Relaxed structures from a DFT study of Ar on Co's site at the basal ⟨a⟩ edge dislocation in Co (P63/mmc)

They can include metastable forms and reference structures, such as a clean host or a free molecule. Learned potentials proposed many of the starting structures, and made any amorphous part.

The defect in the dipole's cell (ArCo743, net moment 1233.3 μB), relaxed in RPBE with the first 502 atoms held:
744
Lattice="39.1538 0 0 0.0682 24.4975 2.1788 0 0 8.7151" pbc="T T T"
Co 9.427 5.296 0.511
Co 12.111 5.293 0.528
Co 4.012 5.225 0.642
Co 6.728 5.303 0.561
Co 14.832 5.261 0.603
Co 19.924 0.987 0.742
Co 38.115 0.956 0.746
Co 1.569 1.085 0.725
Co 17.309 1.12 0.718
Co 4.181 1.202 0.7
Co 14.694 1.227 0.691
Co 6.795 1.272 0.68
Co 9.428 1.291 0.673
Co 12.07 1.279 0.676
Co 25.227 4.828 0.71
Co 27.77 4.785 0.712
Co 30.311 4.782 0.713
Co 32.853 4.818 0.712
Co 22.678 4.904 0.705
Co 35.397 4.888 0.71
Co 20.113 5.01 0.694
Co 37.952 4.985 0.704
Co 1.378 5.101 0.686
Co 17.511 5.135 0.667
Co 27.724 0.73 0.791
Co 30.327 0.726 0.792
Co 25.126 0.775 0.777
Co 32.924 0.762 0.779
Co 35.516 0.841 0.763
Co 22.529 0.862 0.76
Co 5.88 9.446 0.857
Co 10.704 9.447 0.927
Co 8.297 9.457 0.914
Co 13.114 9.45 0.887
Co 8.098 3.301 1.234
Co 10.758 3.294 1.22
Co 2.815 3.167 1.345
Co 16.056 3.208 1.316
Co 5.452 3.277 1.287
Co 13.414 3.287 1.257
Co 29.032 2.748 1.447
Co 23.881 2.838 1.432
Co 26.457 2.773 1.443
Co 31.605 2.765 1.446
Co 34.178 2.823 1.438
Co 21.295 2.939 1.408
Co 36.756 2.914 1.421
Co 0.197 3.033 1.391
Co 18.688 3.068 1.37
Co 31.555 6.834 1.409
Co 34.058 6.886 1.416
Co 36.555 6.968 1.428
Co 39.034 7.077 1.449
Co 36.426 11.074 1.426
Co 36.335 15.195 1.408
Co 19.091 7.109 1.463
Co 2.326 7.209 1.496
Co 16.668 7.256 1.538
Co 38.873 11.199 1.466
Co 2.159 11.333 1.507
Co 38.774 15.333 1.453
Co 2.073 15.455 1.482
Co 4.541 15.55 1.504
Co 7.018 15.61 1.521
Co 9.498 15.634 1.53
Co 11.977 15.621 1.527
Co 14.454 15.571 1.511
Co 4.726 7.351 1.606
Co 4.603 11.448 1.552
Co 7.053 11.51 1.598
Co 9.497 11.519 1.625
Co 11.937 11.513 1.614
Co 14.385 11.471 1.573
Co 7.105 7.394 1.748
Co 14.284 7.38 1.679
Co 9.499 7.357 1.81
Co 11.901 7.366 1.789
Co 8.084 5.301 2.708
Co 10.768 5.293 2.689
Co 13.466 5.29 2.739
Co 2.685 5.163 2.847
Co 16.184 5.202 2.819
Co 5.364 5.279 2.782
Co 34.017 8.931 2.846
Co 36.408 13.135 2.837
Co 36.248 17.255 2.838
Co 23.828 0.813 2.948
Co 21.228 0.921 2.93
Co 36.815 0.895 2.934
Co 0.264 1.021 2.915
Co 2.875 1.147 2.892
Co 18.617 1.054 2.909
Co 5.487 1.244 2.867
Co 16.001 1.18 2.883
Co 8.109 1.286 2.854
Co 10.75 1.288 2.852
Co 13.384 1.26 2.861
Co 26.499 4.802 2.89
Co 29.041 4.779 2.891
Co 31.582 4.795 2.891
Co 34.124 4.849 2.89
Co 23.953 4.862 2.887
Co 36.673 4.933 2.886
Co 0.084 5.042 2.875
Co 21.398 4.954 2.88
Co 18.818 5.07 2.862
Co 36.488 9.019 2.867
Co 38.945 9.135 2.894
Co 2.234 9.27 2.934
Co 38.848 13.268 2.879
Co 2.138 13.397 2.919
Co 38.682 17.392 2.898
Co 2 17.507 2.923
Co 4.494 17.596 2.936
Co 14.507 17.618 2.94
Co 6.996 17.656 2.944
Co 9.501 17.681 2.947
Co 12.005 17.668 2.946
Co 1.774 21.559 2.94
Co 17.234 21.588 2.938
Co 4.356 21.657 2.92
Co 6.929 21.723 2.91
Co 12.077 21.736 2.91
Co 14.652 21.68 2.919
Co 9.502 21.751 2.907
Co 26.424 0.747 2.964
Co 29.026 0.724 2.973
Co 31.626 0.739 2.966
Co 34.22 0.796 2.95
Co 16.754 9.315 2.956
Co 4.665 9.403 2.997
Co 14.325 9.43 3.032
Co 4.591 13.5 2.958
Co 14.402 13.522 2.971
Co 7.047 13.562 2.987
Co 9.499 13.581 2.998
Co 11.949 13.57 2.994
Co 35.703 21.3 3.024
Co 38.328 21.434 2.974
Co 9.501 9.449 3.107
Co 7.091 9.462 3.068
Co 11.908 9.45 3.091
Co 6.774 3.299 3.437
Co 9.428 3.297 3.399
Co 12.088 3.293 3.412
Co 1.503 3.099 3.549
Co 17.375 3.14 3.523
Co 4.133 3.23 3.496
Co 14.736 3.26 3.465
Co 25.169 2.801 3.617
Co 27.744 2.755 3.625
Co 30.319 2.752 3.626
Co 32.892 2.789 3.622
Co 22.59 2.884 3.6
Co 35.466 2.864 3.609
Co 19.995 3.001 3.57
Co 38.051 2.971 3.586
Co 32.807 6.855 3.591
Co 35.308 6.923 3.6
Co 37.798 7.02 3.615
Co 1.109 7.141 3.646
Co 35.2 11.022 3.585
Co 37.65 11.134 3.625
Co 37.553 15.265 3.612
Co 0.845 15.397 3.647
Co 3.142 19.59 3.646
Co 15.861 19.616 3.647
Co 5.689 19.667 3.643
Co 8.231 19.712 3.642
Co 10.772 19.718 3.642
Co 13.314 19.685 3.644
Co 36.955 23.383 3.635
Co 0.411 23.512 3.613
Co 18.601 23.545 3.607
Co 3.012 23.633 3.595
Co 5.606 23.722 3.579
Co 13.402 23.739 3.573
Co 15.998 23.662 3.589
Co 8.2 23.768 3.565
Co 10.802 23.773 3.561
Co 17.873 7.18 3.671
Co 3.531 7.281 3.721
Co 0.939 11.266 3.665
Co 3.38 11.396 3.708
Co 15.61 11.429 3.727
Co 3.305 15.506 3.672
Co 5.779 15.585 3.692
Co 8.258 15.627 3.706
Co 10.738 15.632 3.709
Co 13.216 15.601 3.699
Co 37.147 19.369 3.677
Co 0.583 19.487 3.654
Co 31.726 23.219 3.678
Co 34.343 23.275 3.661
Co 15.473 7.331 3.782
Co 5.828 11.487 3.755
Co 8.277 11.519 3.794
Co 10.717 11.517 3.803
Co 13.16 11.499 3.775
Co 5.916 7.396 3.861
Co 13.095 7.382 3.925
Co 8.299 7.373 3.97
Co 10.701 7.354 3.988
Co 6.728 5.302 4.919
Co 9.427 5.296 4.868
Co 12.111 5.294 4.886
Co 14.694 1.227 5.049
Co 6.795 1.272 5.037
Co 9.428 1.291 5.031
Co 12.07 1.279 5.034
Co 1.378 5.101 5.043
Co 17.511 5.135 5.024
Co 4.011 5.226 4.999
Co 14.831 5.261 4.96
Co 35.254 8.971 5.035
Co 37.628 13.2 5.037
Co 27.724 0.73 5.149
Co 25.126 0.775 5.135
Co 32.924 0.762 5.137
Co 35.516 0.841 5.121
Co 22.529 0.862 5.118
Co 19.924 0.987 5.099
Co 38.115 0.956 5.104
Co 1.569 1.085 5.083
Co 17.309 1.12 5.075
Co 4.181 1.202 5.058
Co 25.227 4.828 5.067
Co 27.77 4.785 5.07
Co 30.311 4.782 5.07
Co 32.853 4.818 5.07
Co 22.678 4.904 5.063
Co 35.397 4.888 5.068
Co 20.113 5.01 5.052
Co 37.952 4.985 5.061
Co 37.719 9.074 5.058
Co 1.014 9.201 5.09
Co 3.45 9.34 5.14
Co 0.915 13.334 5.078
Co 3.363 13.453 5.117
Co 37.459 17.326 5.054
Co 0.76 17.452 5.092
Co 3.245 17.555 5.109
Co 5.744 17.63 5.119
Co 13.257 17.647 5.123
Co 15.755 17.58 5.113
Co 8.248 17.673 5.125
Co 10.753 17.679 5.126
Co 0.477 21.499 5.134
Co 3.067 21.612 5.108
Co 15.941 21.639 5.106
Co 5.642 21.695 5.093
Co 8.215 21.742 5.087
Co 10.789 21.749 5.087
Co 13.364 21.713 5.092
Co 30.327 0.726 5.15
Co 5.88 9.446 5.214
Co 15.539 9.382 5.171
Co 13.114 9.45 5.245
Co 5.819 13.536 5.153
Co 8.274 13.576 5.174
Co 10.724 13.579 5.176
Co 13.175 13.552 5.164
Co 34.384 21.243 5.232
Co 37.018 21.367 5.176
Co 10.704 9.447 5.285
Co 8.297 9.457 5.272
Co 5.452 3.278 5.645
Co 8.099 3.301 5.591
Co 10.759 3.294 5.577
Co 13.414 3.287 5.615
Co 0.197 3.033 5.748
Co 18.688 3.068 5.727
Co 2.815 3.167 5.703
Co 16.056 3.208 5.674
Co 6.902 23.75 5.75
Co 9.5 23.775 5.739
Co 12.103 23.761 5.744
Co 29.031 2.748 5.805
Co 23.881 2.838 5.789
Co 26.457 2.773 5.801
Co 31.605 2.765 5.803
Co 34.178 2.823 5.795
Co 21.295 2.939 5.766
Co 36.756 2.914 5.778
Co 31.555 6.834 5.767
Co 34.058 6.886 5.774
Co 36.555 6.968 5.786
Co 19.091 7.109 5.82
Co 39.034 7.077 5.806
Co 36.426 11.074 5.784
Co 38.873 11.199 5.823
Co 36.335 15.195 5.766
Co 38.774 15.333 5.81
Co 2.073 15.455 5.839
Co 38.447 19.429 5.842
Co 1.865 19.542 5.828
Co 4.416 19.633 5.823
Co 6.96 19.694 5.821
Co 9.501 19.72 5.82
Co 12.043 19.706 5.822
Co 14.587 19.655 5.824
Co 33.036 23.24 5.85
Co 35.649 23.324 5.827
Co 38.261 23.447 5.803
Co 19.906 23.478 5.797
Co 1.712 23.575 5.783
Co 17.298 23.608 5.777
Co 4.309 23.683 5.766
Co 14.7 23.706 5.76
Co 2.326 7.209 5.854
Co 16.668 7.256 5.895
Co 2.159 11.333 5.865
Co 4.603 11.448 5.91
Co 14.385 11.471 5.93
Co 4.541 15.55 5.861
Co 7.018 15.61 5.879
Co 9.498 15.634 5.888
Co 11.977 15.621 5.884
Co 14.454 15.571 5.869
Co 35.831 19.305 5.878
Co 4.726 7.352 5.964
Co 14.284 7.38 6.036
Co 7.053 11.51 5.956
Co 9.497 11.519 5.982
Co 11.937 11.513 5.972
Co 7.105 7.393 6.106
Co 11.901 7.366 6.147
Co 9.498 7.357 6.167
Co 10.768 5.293 7.047
Co 5.364 5.28 7.14
Co 8.084 5.301 7.065
Co 13.467 5.29 7.097
Co 2.875 1.147 7.249
Co 5.487 1.244 7.225
Co 16.001 1.18 7.24
Co 8.109 1.286 7.211
Co 10.75 1.288 7.21
Co 13.385 1.26 7.218
Co 26.499 4.802 7.247
Co 29.041 4.779 7.249
Co 31.582 4.795 7.249
Co 34.124 4.849 7.248
Co 23.953 4.862 7.244
Co 36.673 4.933 7.244
Co 0.084 5.042 7.233
Co 21.398 4.954 7.237
Co 18.818 5.07 7.22
Co 2.685 5.163 7.205
Co 16.184 5.202 7.176
Co 34.017 8.931 7.204
Co 36.488 9.019 7.225
Co 36.408 13.135 7.194
Co 38.848 13.268 7.237
Co 36.248 17.255 7.195
Co 26.424 0.747 7.322
Co 29.026 0.724 7.33
Co 31.626 0.739 7.323
Co 23.828 0.813 7.305
Co 34.22 0.796 7.308
Co 21.228 0.921 7.288
Co 36.815 0.895 7.292
Co 0.264 1.021 7.273
Co 18.617 1.054 7.266
Co 38.945 9.135 7.252
Co 2.234 9.27 7.291
Co 16.754 9.314 7.314
Co 2.138 13.397 7.276
Co 4.591 13.5 7.315
Co 14.402 13.522 7.328
Co 7.047 13.562 7.345
Co 38.682 17.392 7.256
Co 2 17.507 7.28
Co 4.494 17.596 7.293
Co 14.507 17.618 7.297
Co 6.996 17.656 7.302
Co 9.501 17.681 7.305
Co 12.005 17.668 7.304
Co 38.328 21.434 7.332
Co 1.774 21.558 7.298
Co 17.234 21.588 7.296
Co 4.356 21.658 7.278
Co 6.929 21.723 7.268
Co 12.077 21.736 7.267
Co 14.652 21.68 7.276
Co 9.502 21.751 7.265
Co 4.665 9.403 7.354
Co 14.325 9.43 7.389
Co 7.091 9.461 7.426
Co 11.908 9.45 7.449
Co 9.499 13.581 7.356
Co 11.949 13.57 7.351
Co 35.703 21.3 7.382
Co 9.501 9.449 7.464
Co 6.773 3.299 7.794
Co 9.428 3.296 7.756
Co 12.088 3.293 7.769
Co 14.736 3.26 7.823
Co 19.995 3.001 7.927
Co 38.051 2.971 7.944
Co 1.503 3.099 7.906
Co 17.375 3.14 7.881
Co 4.133 3.23 7.853
Co 32.807 6.855 7.948
Co 35.2 11.022 7.943
Co 5.605 23.722 7.937
Co 13.402 23.739 7.93
Co 15.998 23.662 7.947
Co 8.2 23.768 7.922
Co 10.802 23.773 7.919
Co 25.169 2.801 7.975
Co 27.744 2.755 7.982
Co 30.319 2.752 7.983
Co 32.892 2.789 7.979
Co 22.59 2.884 7.958
Co 35.466 2.864 7.967
Co 35.308 6.923 7.958
Co 37.798 7.02 7.973
Co 1.109 7.141 8.003
Co 17.873 7.18 8.028
Co 37.65 11.134 7.982
Co 0.939 11.266 8.022
Co 37.553 15.265 7.969
Co 0.845 15.397 8.005
Co 3.305 15.506 8.03
Co 5.779 15.585 8.049
Co 37.147 19.368 8.035
Co 0.583 19.487 8.012
Co 3.142 19.59 8.003
Co 15.861 19.616 8.005
Co 5.689 19.667 8
Co 8.231 19.712 7.999
Co 10.772 19.718 8
Co 13.314 19.685 8.001
Co 31.726 23.219 8.035
Co 34.343 23.275 8.018
Co 36.955 23.383 7.993
Co 0.411 23.512 7.971
Co 18.601 23.545 7.965
Co 3.012 23.633 7.953
Co 3.531 7.281 8.078
Co 15.473 7.33 8.139
Co 3.38 11.396 8.066
Co 15.61 11.429 8.085
Co 5.828 11.487 8.112
Co 13.16 11.5 8.132
Co 8.258 15.627 8.063
Co 10.738 15.632 8.067
Co 13.216 15.601 8.056
Co 5.916 7.397 8.218
Co 8.276 11.519 8.152
Co 10.717 11.517 8.16
Co 8.298 7.372 8.327
Co 10.701 7.354 8.346
Co 13.095 7.382 8.282
Co 35.254 8.971 9.392
Co 37.719 9.074 9.416
Co 1.014 9.201 9.448
Co 37.628 13.2 9.395
Co 0.915 13.334 9.435
Co 37.459 17.326 9.411
Co 0.76 17.452 9.449
Co 5.642 21.695 9.45
Co 8.215 21.742 9.444
Co 10.789 21.749 9.444
Co 13.364 21.713 9.449
Co 3.45 9.34 9.498
Co 15.539 9.382 9.529
Co 3.363 13.453 9.475
Co 5.819 13.536 9.511
Co 8.274 13.576 9.531
Co 10.724 13.579 9.534
Co 13.175 13.551 9.521
Co 3.245 17.555 9.466
Co 5.744 17.63 9.477
Co 13.257 17.647 9.48
Co 15.755 17.58 9.471
Co 8.248 17.673 9.482
Co 10.753 17.679 9.484
Co 37.018 21.367 9.533
Co 0.477 21.499 9.492
Co 3.066 21.612 9.465
Co 15.941 21.639 9.463
Co 34.384 21.243 9.589
Co 1.712 23.575 10.14
Co 17.298 23.608 10.134
Co 4.309 23.683 10.124
Co 6.902 23.75 10.108
Co 14.7 23.706 10.117
Co 9.5 23.776 10.097
Co 12.103 23.761 10.102
Co 35.831 19.305 10.236
Co 38.447 19.429 10.2
Co 1.865 19.542 10.185
Co 4.416 19.632 10.18
Co 6.96 19.694 10.178
Co 9.501 19.72 10.178
Co 12.043 19.706 10.179
Co 14.587 19.655 10.181
Co 33.036 23.24 10.207
Co 35.649 23.324 10.184
Co 38.261 23.447 10.16
Co 19.906 23.478 10.154
Co 26.548 6.832 1.409
Co 29.053 6.814 1.408
Co 24.044 6.89 1.417
Co 21.553 6.984 1.432
Co 26.619 10.908 1.357
Co 29.072 10.907 1.361
Co 31.521 10.926 1.364
Co 24.16 10.968 1.386
Co 33.974 10.978 1.388
Co 21.707 11.086 1.439
Co 21.787 15.216 1.413
Co 19.265 11.228 1.48
Co 16.829 11.37 1.525
Co 19.36 15.363 1.459
Co 16.915 15.483 1.489
Co 29.1 17.144 2.53
Co 26.731 17.307 2.534
Co 31.493 17.119 2.572
Co 26.673 12.855 2.736
Co 29.091 12.97 2.734
Co 31.525 12.978 2.746
Co 33.865 17.12 2.705
Co 24.272 17.325 2.689
Co 26.585 8.867 2.834
Co 29.065 8.854 2.824
Co 31.542 8.876 2.83
Co 24.135 12.909 2.783
Co 33.968 13.028 2.788
Co 21.719 13.148 2.849
Co 21.89 17.278 2.845
Co 24.099 8.925 2.852
Co 21.632 9.029 2.872
Co 19.185 9.164 2.905
Co 19.286 13.295 2.887
Co 16.849 13.427 2.93
Co 19.46 17.423 2.9
Co 16.995 17.535 2.926
Co 22.447 21.339 3.022
Co 19.83 21.466 2.972
Co 27.769 21.231 3.129
Co 30.416 21.199 3.124
Co 33.064 21.208 3.081
Co 25.091 21.258 3.083
Co 30.3 15.044 3.424
Co 27.955 15.053 3.4
Co 27.855 10.899 3.55
Co 30.299 10.912 3.538
Ar 25.448 15.019 3.492
Co 32.707 15.042 3.478
Co 27.801 6.818 3.588
Co 30.305 6.818 3.588
Co 22.796 6.933 3.603
Co 25.295 6.858 3.593
Co 20.316 7.042 3.624
Co 25.388 10.917 3.567
Co 32.748 10.947 3.553
Co 22.919 11.013 3.606
Co 20.48 11.154 3.637
Co 35.125 15.125 3.554
Co 22.93 15.155 3.563
Co 20.57 15.291 3.619
Co 21.207 23.416 3.632
Co 18.046 11.301 3.681
Co 18.134 15.427 3.655
Co 15.685 15.532 3.68
Co 34.491 19.246 3.73
Co 21 19.401 3.682
Co 18.418 19.518 3.657
Co 26.451 23.238 3.674
Co 29.097 23.216 3.684
Co 23.823 23.308 3.656
Co 29.072 19.201 3.844
Co 31.766 19.196 3.808
Co 23.644 19.317 3.768
Co 26.377 19.289 3.798
Co 27.858 17.108 4.719
Co 30.278 17.136 4.719
Co 32.669 17.1 4.807
Co 27.842 12.993 4.916
Co 30.293 12.972 4.913
Co 32.741 12.997 4.944
Co 25.486 17.309 4.875
Co 25.341 8.891 5.028
Co 27.822 8.851 5.009
Co 30.3 8.865 5.005
Co 32.78 8.9 5.016
Co 22.865 8.965 5.043
Co 25.4 12.873 5.037
Co 22.965 13.104 5.003
Co 35.189 13.074 4.992
Co 20.512 13.219 5.045
Co 23.115 17.17 4.961
Co 35.05 17.183 4.958
Co 20.409 9.098 5.067
Co 17.968 9.239 5.106
Co 18.072 13.366 5.088
Co 15.626 13.479 5.131
Co 20.691 17.357 5.052
Co 18.235 17.482 5.095
Co 18.53 21.53 5.133
Co 23.77 21.298 5.239
Co 21.14 21.395 5.175
Co 26.432 21.237 5.301
Co 29.084 21.201 5.31
Co 31.743 21.197 5.284
Co 29.089 15.046 5.596
Co 31.492 15.038 5.623
Co 26.627 10.91 5.741
Co 29.069 10.912 5.716
Co 31.52 10.927 5.722
Co 33.974 10.979 5.746
Co 26.685 15.035 5.723
Co 33.91 15.071 5.693
Co 26.548 6.834 5.77
Co 29.053 6.812 5.766
Co 24.044 6.891 5.777
Co 21.552 6.982 5.791
Co 24.145 10.964 5.77
Co 21.705 11.092 5.795
Co 19.264 11.23 5.838
Co 24.186 15.096 5.814
Co 21.778 15.215 5.776
Co 19.359 15.363 5.816
Co 16.915 15.484 5.848
Co 19.708 19.459 5.846
Co 17.137 19.57 5.83
Co 25.137 23.265 5.847
Co 22.512 23.359 5.824
Co 16.829 11.37 5.883
Co 33.132 19.204 5.947
Co 22.32 19.328 5.882
Co 27.776 23.222 5.858
Co 30.412 23.21 5.859
Co 27.729 19.197 6.006
Co 30.418 19.2 6.002
Co 24.996 19.301 5.981
Co 29.081 17.147 6.884
Co 31.481 17.117 6.927
Co 26.677 17.116 6.971
Co 26.636 12.977 7.141
Co 29.076 12.972 7.085
Co 31.518 12.981 7.102
Co 33.966 13.029 7.146
Co 33.86 17.121 7.061
Co 24.298 17.183 7.095
Co 24.103 8.932 7.217
Co 26.58 8.875 7.199
Co 29.062 8.86 7.182
Co 31.541 8.878 7.187
Co 21.636 9.035 7.231
Co 24.173 13.027 7.185
Co 21.731 13.152 7.199
Co 19.292 13.298 7.245
Co 21.899 17.282 7.186
Co 19.187 9.166 7.263
Co 16.851 13.428 7.288
Co 19.467 17.42 7.257
Co 16.997 17.535 7.284
Co 19.832 21.464 7.331
Co 33.067 21.209 7.436
Co 22.452 21.33 7.379
Co 25.103 21.249 7.463
Co 27.757 21.205 7.483
Co 30.422 21.203 7.476
Co 27.89 15.049 7.79
Co 30.291 15.046 7.779
Co 32.699 15.042 7.832
Co 27.8 6.818 7.945
Co 30.304 6.819 7.945
Co 25.295 6.856 7.949
Co 25.388 10.948 7.924
Co 27.849 10.91 7.901
Co 30.295 10.916 7.895
Co 32.746 10.948 7.91
Co 25.453 15.052 7.854
Co 35.123 15.126 7.91
Co 23.012 15.152 7.921
Co 22.796 6.933 7.96
Co 20.317 7.044 7.981
Co 22.926 11.027 7.956
Co 20.485 11.16 7.994
Co 18.048 11.302 8.038
Co 20.583 15.292 7.976
Co 18.142 15.427 8.012
Co 15.686 15.532 8.037
Co 21.009 19.396 8.043
Co 18.419 19.517 8.015
Co 26.457 23.238 8.028
Co 29.093 23.211 8.037
Co 23.823 23.302 8.012
Co 21.209 23.412 7.989
Co 34.49 19.245 8.088
Co 23.648 19.289 8.103
Co 26.395 19.205 8.177
Co 29.091 19.212 8.185
Co 31.773 19.196 8.161
Co 30.297 17.139 9.075
Co 27.902 17.166 9.078
Co 25.493 17.095 9.208
Co 32.678 17.101 9.164
Co 25.41 13.021 9.336
Co 27.866 12.971 9.277
Co 30.302 12.972 9.269
Co 32.744 12.997 9.301
Co 35.19 13.075 9.349
Co 23.091 17.206 9.312
Co 35.053 17.183 9.315
Co 25.341 8.886 9.381
Co 27.826 8.857 9.365
Co 30.303 8.865 9.361
Co 32.781 8.899 9.373
Co 22.863 8.975 9.4
Co 20.408 9.098 9.423
Co 22.947 13.087 9.359
Co 20.509 13.222 9.403
Co 18.071 13.366 9.445
Co 20.685 17.354 9.412
Co 17.967 9.239 9.463
Co 15.626 13.48 9.488
Co 18.234 17.481 9.451
Co 21.14 21.394 9.533
Co 18.53 21.53 9.489
Co 26.436 21.239 9.644
Co 31.747 21.199 9.64
Co 23.766 21.286 9.594
Co 29.107 21.224 9.659
Co 26.738 15.078 9.902
Co 29.113 15.054 9.949
Co 31.503 15.038 9.982
Co 24.193 15.108 9.987
Co 33.913 15.071 10.05
Co 19.709 19.46 10.203
Co 17.137 19.571 10.187
Co 27.776 23.224 10.215
Co 30.417 23.215 10.219
Co 25.138 23.266 10.199
Co 22.515 23.356 10.18
Co 33.129 19.204 10.308
Co 22.331 19.332 10.251
Co 25.048 19.284 10.275
Co 27.77 19.261 10.342
Co 30.432 19.205 10.365
